Relaxed crystal structures

Co3Ga2Al2 (R-3m), relaxed in r2SCAN:
{"group": "R-3m", "cell": {"a": 4.015, "c": 19.388}, "sites": [["Co", "3a", 0, 0, 0], ["Co", "6c", 0, 0, 0.2519], ["Ga", "6c", 0, 0, 0.127], ["Al", "6c", 0, 0, 0.3763]]}
